Tetragonal TiAlTa2O8 from first principles

This crystal was modelled from LuTaO4 (I41/a; itself a constructed crystal) by replacing 50% of the Lu by Y in an ordered pattern, then replacing Lu by Al, then replacing Y by Ti.

How was it computed?
We optimised the atoms and lattice with plane-wave r2SCAN in VASP, keeping the symmetry. We then ran the hybrid HSE06 (VASP) on the result. For comparison we relaxed it with PBEsol (VASP).

Computing times, on virtual CPUs of a shared AMD EPYC server
Method | k-points | One run
r2SCAN (VASP) | 9×9×9 | not given
PBEsol (VASP) | 9×9×9 | not given
HSE06 (VASP) | 3×3×3 | not given
PBEsol+DMFT (w2dynamics) | 8×8×8 | 16 min on 8 CPUs
One run is the wall time to compute the 12-atom cell from scratch, at fixed geometry with those k-points, plus any analysis of its bands, orbitals and charges, which differs between methods. Semilocal runs correct the energies, forces and stresses of HSE06 (VASP) for a coarse k-mesh, and a single run's time leaves them out. DMFT's k-points and times are for primitive cells, which can have fewer atoms, and one run covers its bands and all the iterations of its loop.

A machine-learned potential finds that this structure, once disturbed, distorts and gains at least 23 meV per atom. The HSE06 k-mesh is coarse, which can put its gap about 0.05 eV off. The spins were started parallel, and another order may lie lower.

Where are the atoms?
The crystal is tetragonal (I-4). Its primitive cell in POSCAR format:
TiAlTa2O8
1.0
-2.4342 2.4342 5.0572
2.4342 -2.4342 5.0572
2.4342 2.4342 -5.0572
O Ti Al Ta
8 1 1 2
Direct
0.6599 0.7205 0.5451
0.1346 0.5271 0.9926
0.4729 0.4655 0.6075
0.2795 0.8246 0.9394
0.1754 0.1148 0.4549
0.5345 0.1419 0.0074
0.8581 0.8654 0.3925
0.8852 0.3401 0.0606
0.75 0.25 0.5
0 0 0
0.25 0.75 0.5
0.5 0.5 0

What does the calculation predict?
Band gap (eV): r2SCAN gives 0.26, HSE06 gives 1.89, PBEsol gives 0.00
Formation energy (eV/atom): r2SCAN gives −3.121, PBEsol gives −2.922
Spin moment per atom (μB): r2SCAN gives 0.08, HSE06 gives 0.08, PBEsol gives 0.08
Volume per atom (Å³): r2SCAN gives 9.99, PBEsol gives 9.86

The r2SCAN gap is so narrow that the bands may be crossed or inverted. Dynamical mean-field theory (PBEsol+DMFT in w2dynamics; U = 4.6 eV and J = 0.57 eV on Ti d; a static U of 8 eV on O p) describes the paramagnet at 600 K. Such results depend on U and J, and a gap is typically 0.6 eV off. The paramagnet is an insulator, whose states are 84% Ti d just below the gap and 21% just above. It has a gap of about 0.8 eV and unscreened d moments of up to 0.9 μB.

What is known of its stability?
At 0 K, the machine-learned potential SevenNet-l3i5 finds it unstable against strain.